Relaxed surfaces of ScAlN2 (Pna21)

Miller indices refer to the conventional cell with roughly a = 5.8 Å, b = 6.8 Å, c = 5.0 Å. A slab's termination, or an adsorbate's site, needn't be the most stable one. Unless it was free, the lattice is the bulk crystal's, which may come from another functional.

A (100) slab (8 Al, 16 N and 8 Sc atoms), relaxed in r2SCAN:
32
Lattice="4.9837 0 0 0 6.7583 0 0 0 24.6831" pbc="T T F"
Sc 2.55 0.891 7.443
N 4.519 0.962 7.528
N 4.448 4.144 7.767
Al 2.692 4.228 7.995
Al 0.047 2.522 8.431
N 1.947 2.614 8.385
Sc 4.97 5.96 8.512
N 2.156 5.894 8.581
N 4.639 2.387 10.356
Sc 2.498 2.466 10.416
Al 2.594 5.921 10.497
N 4.464 6.025 10.557
N 1.967 0.708 11.316
Al 0.084 0.832 11.368
Sc 4.981 4.203 11.372
N 2.157 4.305 11.423
Sc 2.489 0.824 13.311
N 4.649 0.925 13.26
Al 2.576 4.211 13.315
N 4.458 4.087 13.367
N 1.972 2.646 14.127
Al 0.103 2.542 14.187
Sc 0.006 5.845 14.267
N 2.148 5.766 14.328
N 4.648 2.515 16.102
Sc 2.478 2.581 16.171
Al 2.539 5.901 16.252
N 4.439 5.993 16.298
Al 0.2 0.848 16.689
N 1.957 0.765 16.916
Sc 0.059 4.27 17.24
N 2.027 4.342 17.156

A (010) slab (8 Al, 16 N and 8 Sc atoms), relaxed in r2SCAN:
32
Lattice="4.9837 0 0 0 5.7579 0 0 0 26.9439" pbc="T T F"
Sc 0.029 3.401 7.493
N 2.074 3.44 7.507
N 4.458 5.311 7.716
Al 2.68 5.096 7.875
Al 0.078 0.444 9.232
N 1.957 0.367 9.175
Sc 2.486 2.356 9.216
N 4.657 2.339 9.301
N 4.633 5.227 10.849
Al 0.082 3.347 10.897
N 1.967 3.257 11.028
Sc 2.483 5.248 10.993
N 4.457 2.564 12.498
Sc 4.974 0.573 12.637
Al 2.574 2.478 12.619
N 2.143 0.613 12.759
N 2.143 3.492 14.185
Sc 4.974 3.452 14.307
Al 2.574 5.357 14.325
N 4.457 5.443 14.446
N 1.967 0.379 15.916
Al 0.082 0.468 16.047
Sc 2.483 2.369 15.951
N 4.633 2.348 16.095
N 4.657 5.218 17.643
Al 0.078 3.323 17.712
Sc 2.486 5.235 17.728
N 1.957 3.246 17.769
Al 2.68 2.217 19.069
N 4.458 2.432 19.228
N 2.074 0.561 19.437
Sc 0.029 0.522 19.451

A (110) slab (12 Al, 24 N and 12 Sc atoms), relaxed in r2SCAN with the first 16 atoms held:
48
Lattice="4.9837 0 0 0 8.8786 0 0 0 27.2798" pbc="T T F"
Sc 4.981 3.443 11.833
N 2.149 3.38 11.937
Al 2.578 1.529 12.189
N 4.462 1.498 12.329
N 1.97 6.39 12.86
Al 0.086 6.533 12.851
Al 2.578 4.669 13.296
N 4.462 4.813 13.287
N 1.97 0.826 13.818
Al 0.086 0.795 13.958
N 4.641 7.822 14.211
Sc 2.489 7.759 14.314
Sc 4.981 4.014 15.129
N 2.149 4.126 15.083
N 4.641 1.932 15.447
Sc 2.489 2.044 15.401
Sc 0.023 8.582 7.366
N 2.036 8.572 7.563
N 4.447 6.787 7.983
Al 2.664 6.972 8.093
N 1.945 2.698 8.514
Al 2.537 0.989 8.838
N 4.43 1.08 8.829
Al 0.189 2.735 8.769
Al 0.085 5.984 9.529
N 1.957 6.018 9.455
N 4.638 4.133 9.833
Sc 2.498 4.053 9.876
Sc 4.968 0.265 10.718
N 2.147 0.397 10.685
N 4.639 7.085 11.077
Sc 2.488 7.211 11.063
Sc 4.976 7.187 16.227
N 2.15 7.128 16.318
Al 2.579 5.269 16.572
N 4.462 5.243 16.683
N 1.964 1.292 17.27
Al 0.066 1.448 17.259
Al 2.565 8.427 17.676
N 4.454 8.584 17.674
N 1.971 4.577 18.247
Al 0.048 4.568 18.358
N 4.548 2.74 18.544
Sc 2.526 2.629 18.685
N 2.093 7.864 19.417
Sc 4.981 7.855 19.495
Sc 2.499 5.929 19.72
N 4.587 5.877 19.687

A (210) slab (16 Al, 32 N and 16 Sc atoms), relaxed in r2SCAN with the first 25 atoms held:
64
Lattice="4.9837 0 0 0 14.692 0 0 0 24.9714" pbc="T T F"
Al 2.578 14.454 10.754
N 4.462 14.383 10.879
Sc 4.981 1.695 10.985
N 2.149 1.604 11.066
N 4.641 5.392 11.335
Sc 2.489 5.513 11.325
N 2.149 7.595 11.643
Sc 4.981 7.475 11.653
N 4.641 11.383 11.912
Sc 2.489 11.292 11.993
N 1.97 13.297 12.099
Al 0.086 13.225 12.224
Al 2.578 2.429 12.747
N 4.462 2.569 12.782
N 1.97 4.201 12.845
Al 0.086 4.341 12.879
Al 2.578 8.237 13.403
N 4.462 8.165 13.527
Sc 4.981 10.169 13.634
N 2.149 10.079 13.714
N 4.641 13.866 13.984
Sc 2.489 13.987 13.974
Sc 4.981 1.257 14.301
N 2.149 1.378 14.291
N 4.641 5.166 14.561
N 4.432 0.248 7.543
N 1.937 1.918 7.639
Al 2.669 0.303 7.781
Al 0.17 1.852 7.863
N 4.444 6.102 8.297
Sc 0 8.02 8.298
Al 2.66 6.247 8.427
N 2.053 7.954 8.437
Sc 2.52 11.597 8.633
N 4.536 11.553 8.711
Sc 4.954 13.573 8.974
N 2.157 13.673 8.989
Sc 2.492 2.907 9.304
N 4.637 2.971 9.257
N 1.95 4.907 9.423
Al 0.073 4.84 9.509
Al 2.566 8.679 10.101
N 4.455 8.792 10.134
N 1.957 10.453 10.193
Al 0.061 10.569 10.228
Sc 2.471 5.078 14.64
N 1.969 7.11 14.789
Al 0.073 7.038 14.895
Al 2.559 10.867 15.415
N 4.453 11.006 15.455
N 1.965 12.66 15.528
Al 0.072 12.787 15.543
Al 2.541 2.061 16.092
N 4.445 2.025 16.2
N 2.04 3.886 16.261
Sc 0.03 4.011 16.295
N 4.594 7.729 16.605
Sc 2.478 7.783 16.642
Sc 0.002 9.707 16.94
N 2.086 9.743 16.87
Al 0.17 0.64 17.168
N 4.541 13.628 17.157
N 1.954 0.776 17.311
Sc 2.499 13.552 17.311

A (320) slab (28 Al, 56 N and 28 Sc atoms), relaxed in r2SCAN:
112
Lattice="4.9837 0 0 0 23.3172 0 0 0 25.2459" pbc="T T F"
Sc 2.506 17.674 7.521
N 1.954 19.581 7.514
N 1.952 2.289 7.604
Sc 0.002 8.396 7.605
Sc 2.485 12.099 7.587
Sc 4.959 14.05 7.638
N 4.566 17.736 7.576
N 4.576 12.083 7.668
N 2.095 14.1 7.68
N 4.441 0.618 7.758
N 2.049 8.353 7.761
Al 0.187 2.248 7.85
N 4.446 6.506 7.888
Al 0.185 19.429 7.85
Al 2.669 0.694 7.963
Al 2.662 6.668 8.008
N 4.651 3.508 9.115
Sc 2.494 20.701 9.113
Sc 2.504 3.455 9.16
Al 0.08 5.386 9.224
N 1.957 5.459 9.159
N 1.957 11.052 9.247
N 4.641 20.604 9.185
Al 2.562 9.283 9.321
N 4.451 9.403 9.315
Al 0.066 11.178 9.265
Al 2.561 14.931 9.32
Sc 4.982 22.726 9.29
N 2.147 22.849 9.31
N 4.454 14.841 9.439
N 2.163 16.811 9.424
Sc 4.975 16.845 9.383
N 1.962 14.007 10.834
N 1.975 19.659 10.843
Sc 4.981 2.403 10.943
N 4.64 12.078 10.911
Al 0.094 19.784 10.886
Al 2.587 0.447 10.984
N 2.163 2.332 11.007
N 4.637 6.125 10.98
Sc 2.491 6.26 10.999
Sc 4.973 8.235 10.961
N 2.154 8.37 10.98
Sc 2.493 12.025 10.976
Al 0.085 13.929 10.957
Al 2.578 17.885 10.972
N 4.462 18.024 11.01
N 4.476 0.387 11.085
N 4.648 20.843 12.415
Sc 2.496 20.771 12.502
N 1.979 22.786 12.457
Al 2.578 3.301 12.631
N 4.464 3.45 12.637
N 1.972 5.081 12.609
Al 0.086 5.23 12.615
N 4.636 14.811 12.604
Sc 2.494 14.939 12.574
N 2.144 17.037 12.642
Al 0.094 22.702 12.557
Al 2.585 9.146 12.689
Sc 0.004 11.077 12.743
Sc 0.002 16.909 12.672
N 4.471 9.063 12.789
N 2.156 11.005 12.831
Sc 4.983 2.271 14.247
N 4.655 6.199 14.239
N 1.985 8.144 14.16
N 1.971 13.824 14.236
N 4.645 0.162 14.266
Sc 2.482 0.297 14.285
N 2.146 2.406 14.266
Sc 2.49 6.128 14.303
Al 0.095 8.084 14.262
Al 0.087 13.964 14.274
Al 2.577 17.919 14.288
Sc 0.002 19.823 14.27
N 2.148 19.77 14.335
Al 2.586 12.064 14.359
N 4.466 12.19 14.403
N 4.454 17.841 14.412
N 4.655 15.037 15.822
N 1.962 17.007 15.807
N 4.639 8.999 15.936
Sc 2.483 15.003 15.863
Al 0.07 16.918 15.926
N 1.959 22.446 15.931
Al 0.07 22.566 15.925
Al 2.572 3.145 16.022
Sc 2.49 9.122 15.956
Al 2.558 20.67 15.981
N 4.448 20.797 15.999
N 4.449 3.072 16.087
N 2.159 5.023 16.131
Sc 0.012 5.077 16.085
Sc 0.003 11.147 16.133
N 2.149 11.245 16.061
Al 0.171 1.863 17.238
Al 0.178 7.837 17.283
N 1.955 2.025 17.358
Al 2.678 6.283 17.396
Al 2.677 12.419 17.396
N 4.541 0.178 17.485
N 1.95 7.913 17.488
Sc 2.493 0.135 17.641
N 4.444 6.242 17.642
N 4.587 17.748 17.566
Sc 2.467 17.799 17.608
N 2.085 19.765 17.578
N 4.446 12.268 17.732
N 2.074 14.113 17.67
Sc 0.014 14.174 17.725
Sc 4.977 19.75 17.659

A (120) slab (16 Al, 32 N and 16 Sc atoms), relaxed in r2SCAN:
64
Lattice="4.9837 0 0 0 13.3525 0 0 0 24.9301" pbc="T T F"
N 1.947 11.59 7.495
Sc 0.046 1.638 7.641
N 2.034 1.758 7.648
Sc 0.067 4.997 7.648
N 1.949 8.107 7.683
N 2.033 4.96 7.877
Al 0.207 8.245 7.94
Al 0.22 11.575 7.913
Sc 2.506 9.889 8.457
N 4.638 9.918 8.469
Sc 2.48 13.263 8.492
Al 2.534 3.307 8.591
Al 2.536 6.61 8.59
N 4.428 6.723 8.558
N 4.644 13.184 8.617
N 4.461 3.31 8.69
N 1.974 3.174 10.397
Al 0.093 3.19 10.497
N 2.14 6.702 10.506
N 1.966 13.094 10.537
Al 0.098 13.241 10.514
Sc 4.982 6.586 10.595
N 2.148 9.94 10.65
Sc 0.013 9.957 10.604
N 4.638 1.538 11.344
Sc 2.492 1.497 11.467
N 4.644 4.742 11.549
Sc 2.486 4.836 11.462
Al 2.573 8.277 11.493
Al 2.574 11.611 11.495
N 4.461 11.744 11.452
N 4.461 8.272 11.655
N 1.969 8.171 13.276
Al 0.082 4.832 13.435
Al 0.081 8.165 13.437
N 2.152 11.7 13.381
Sc 0 1.594 13.463
N 1.969 4.699 13.478
Sc 4.978 11.607 13.468
N 2.146 1.552 13.586
Sc 2.505 6.485 14.326
N 4.64 6.503 14.28
Sc 2.49 9.857 14.335
Al 2.589 3.202 14.416
N 4.458 3.349 14.393
N 4.632 9.74 14.424
Al 2.585 13.253 14.433
N 4.466 13.269 14.534
N 1.97 13.133 16.24
N 2.152 3.259 16.313
Al 0.044 9.833 16.34
Al 0.042 13.136 16.339
Sc 4.972 3.18 16.438
N 1.936 9.72 16.372
N 2.146 6.525 16.461
Sc 0.015 6.554 16.473
Al 2.712 4.868 17.017
Al 2.699 8.198 16.99
N 4.524 11.483 17.053
N 4.44 8.335 17.247
N 4.525 1.333 17.282
Sc 2.538 1.452 17.289
Sc 2.558 11.446 17.282
N 4.439 4.853 17.435

A (110) slab (24 Al, 48 N and 24 Sc atoms), relaxed in r2SCAN:
96
Lattice="4.9837 0 0 0 17.7571 0 0 0 28.4126" pbc="T T F"
Sc 0.011 0.102 7.54
N 2.099 0.156 7.588
Sc 2.492 15.944 7.815
N 4.595 15.937 7.888
Sc 0.007 12.401 8.53
Sc 0.065 3.361 8.593
N 2.059 12.38 8.684
N 2.048 3.256 8.769
Al 2.547 1.446 8.931
N 4.47 1.434 9.032
N 4.452 10.575 9.108
Al 2.667 10.753 9.206
N 1.953 6.343 9.62
Al 0.079 15.417 9.645
N 1.965 15.289 9.659
Al 0.198 6.411 9.89
Al 2.54 4.621 9.974
N 4.438 4.75 9.978
N 4.459 13.69 10.041
Al 2.569 13.571 10.061
N 1.962 9.759 10.549
N 1.976 0.797 10.611
Al 0.086 9.724 10.634
Al 0.097 0.769 10.715
Sc 2.504 7.771 10.927
N 4.646 7.854 10.897
N 4.646 16.689 11.017
Sc 2.498 16.638 11.114
N 2.146 4.124 11.829
Sc 0.002 3.992 11.88
Sc 4.98 12.862 11.871
N 2.158 12.985 11.85
Sc 2.49 2.048 12.141
N 4.648 1.932 12.179
N 4.641 10.786 12.219
Sc 2.494 10.91 12.204
Sc 0.008 7.217 12.929
N 2.156 7.152 12.998
Sc 0.006 16.021 13.005
N 2.155 15.96 13.117
Al 2.578 5.297 13.283
N 4.473 5.269 13.42
Al 2.587 14.108 13.352
N 4.473 14.06 13.481
N 1.976 1.243 13.987
Al 0.093 1.387 13.971
N 1.966 10.125 14.022
Al 0.086 10.272 14.012
Al 2.578 8.399 14.4
N 4.458 8.546 14.39
Al 2.585 17.284 14.441
N 4.468 17.428 14.425
N 1.981 4.611 14.932
N 1.981 13.401 14.993
Al 0.096 4.563 15.06
Al 0.086 13.373 15.13
N 4.647 2.71 15.296
Sc 2.498 2.65 15.407
N 4.647 11.519 15.415
Sc 2.5 11.454 15.484
Sc 0.002 7.761 16.208
N 2.149 7.885 16.194
N 2.156 16.738 16.233
Sc 4.982 16.623 16.272
Sc 2.488 5.808 16.542
Sc 2.494 14.678 16.532
N 4.649 5.686 16.562
N 4.638 14.547 16.583
Sc 0.007 2.032 17.299
N 2.155 1.981 17.395
N 2.154 10.817 17.516
Sc 0.012 10.9 17.486
Al 2.589 0.145 17.698
N 4.468 0.117 17.802
Al 2.578 8.946 17.779
N 4.453 8.911 17.863
N 1.967 4.981 18.372
Al 0.077 5.1 18.352
N 1.946 13.921 18.435
Al 0.048 14.05 18.439
Al 2.69 12.259 18.523
Al 2.571 3.253 18.768
N 4.457 3.381 18.754
N 4.445 12.327 18.792
Al 0.175 7.918 19.206
N 1.96 8.096 19.304
N 1.978 17.237 19.381
Al 0.055 17.225 19.481
N 4.54 15.415 19.644
N 4.551 6.291 19.729
Sc 2.557 15.31 19.82
Sc 2.499 6.27 19.883
N 2.103 2.733 20.525
Sc 0 2.727 20.597
N 4.591 0.757 20.825
Sc 2.503 0.812 20.872

A (210) slab (32 Al, 64 N and 32 Sc atoms), relaxed in r2SCAN with the first 52 atoms held:
128
Lattice="4.9837 0 0 0 29.384 0 0 0 25.6267" pbc="T T F"
N 4.462 14.383 10.879
N 4.462 29.075 10.879
Sc 4.981 1.695 10.985
Sc 4.981 16.387 10.985
N 2.149 1.604 11.066
N 2.149 16.296 11.066
N 4.641 5.392 11.335
Sc 2.489 5.513 11.325
N 4.641 20.084 11.335
Sc 2.489 20.205 11.325
N 2.149 7.595 11.643
N 2.149 22.287 11.643
Sc 4.981 7.475 11.653
Sc 4.981 22.167 11.653
N 4.641 11.383 11.912
N 4.641 26.075 11.912
Sc 2.489 11.292 11.993
Sc 2.489 25.984 11.993
N 1.97 13.297 12.099
N 1.97 27.989 12.099
Al 0.086 13.225 12.224
Al 0.086 27.917 12.224
Al 2.578 2.429 12.747
Al 2.578 17.121 12.747
N 4.462 2.569 12.782
N 1.97 4.201 12.845
N 4.462 17.261 12.782
N 1.97 18.893 12.845
Al 0.086 4.341 12.879
Al 0.086 19.033 12.879
Al 2.578 8.237 13.403
Al 2.578 22.929 13.403
N 4.462 8.165 13.527
N 4.462 22.857 13.527
Sc 4.981 10.169 13.634
Sc 4.981 24.861 13.634
N 2.149 10.079 13.714
N 2.149 24.771 13.714
N 4.641 13.866 13.984
Sc 2.489 13.987 13.974
N 4.641 28.558 13.984
Sc 2.489 28.679 13.974
Sc 4.981 1.257 14.301
N 2.149 1.378 14.291
Sc 4.981 15.949 14.301
N 2.149 16.07 14.291
Sc 2.489 5.075 14.641
N 4.641 5.166 14.561
Sc 2.489 19.767 14.641
N 4.641 19.858 14.561
N 1.97 7.079 14.748
N 1.97 21.771 14.748
N 4.433 0.242 7.543
N 1.938 1.913 7.638
Al 2.671 0.299 7.789
Al 0.171 1.846 7.864
N 4.445 6.088 8.3
Sc 0.007 8.002 8.301
N 4.447 20.694 8.312
Sc 0.004 22.612 8.311
Al 2.662 6.237 8.434
N 2.054 7.94 8.437
Al 2.663 20.826 8.452
N 2.05 22.534 8.468
Sc 2.524 26.295 8.641
Sc 2.495 11.764 8.686
N 4.536 26.248 8.717
N 4.58 11.734 8.765
N 2.105 13.742 9.036
Sc 4.973 13.69 9.013
Sc 4.957 28.265 8.978
N 2.159 28.363 8.999
Sc 2.493 2.9 9.306
N 4.637 2.964 9.257
Sc 2.529 17.455 9.331
N 1.95 4.897 9.426
N 4.536 17.58 9.362
N 1.956 19.443 9.425
Al 0.074 4.832 9.513
Al 0.051 19.406 9.53
Al 2.565 8.701 10.09
N 4.459 8.823 10.116
Al 2.566 23.345 10.093
N 4.455 23.464 10.114
N 1.962 10.478 10.177
Al 0.069 10.61 10.22
N 1.96 25.124 10.187
Al 0.061 25.245 10.221
Al 2.569 14.433 10.745
Al 2.584 29.133 10.772
Al 0.077 7.029 14.882
Al 0.092 21.713 14.855
Al 2.561 10.852 15.407
N 4.453 10.984 15.45
Al 2.553 25.601 15.406
N 4.451 25.722 15.44
N 1.967 12.639 15.511
Al 0.073 12.761 15.537
N 1.963 27.382 15.513
Al 0.074 27.501 15.534
Al 2.543 2.056 16.097
Al 2.566 16.63 16.113
N 4.448 2.019 16.202
N 4.442 16.565 16.201
N 2.044 3.881 16.264
Sc 0.038 4.007 16.296
Sc 0.001 18.561 16.32
N 2.145 18.498 16.37
N 4.597 7.719 16.591
Sc 2.482 7.771 16.614
N 4.651 22.483 16.628
Sc 2.465 22.581 16.648
Sc 0.003 9.697 16.94
N 2.088 9.727 16.861
N 2.044 24.597 16.91
Sc 0.032 24.551 16.986
Al 0.171 0.635 17.175
N 4.546 13.522 17.19
Al 0.17 15.225 17.193
N 4.542 28.312 17.159
N 1.956 0.768 17.314
Sc 2.499 13.46 17.326
N 1.953 15.373 17.327
Sc 2.495 28.234 17.316
Al 2.663 19.616 17.763
Al 0.179 21.163 17.837
N 4.43 19.549 17.989
N 1.941 21.22 18.084
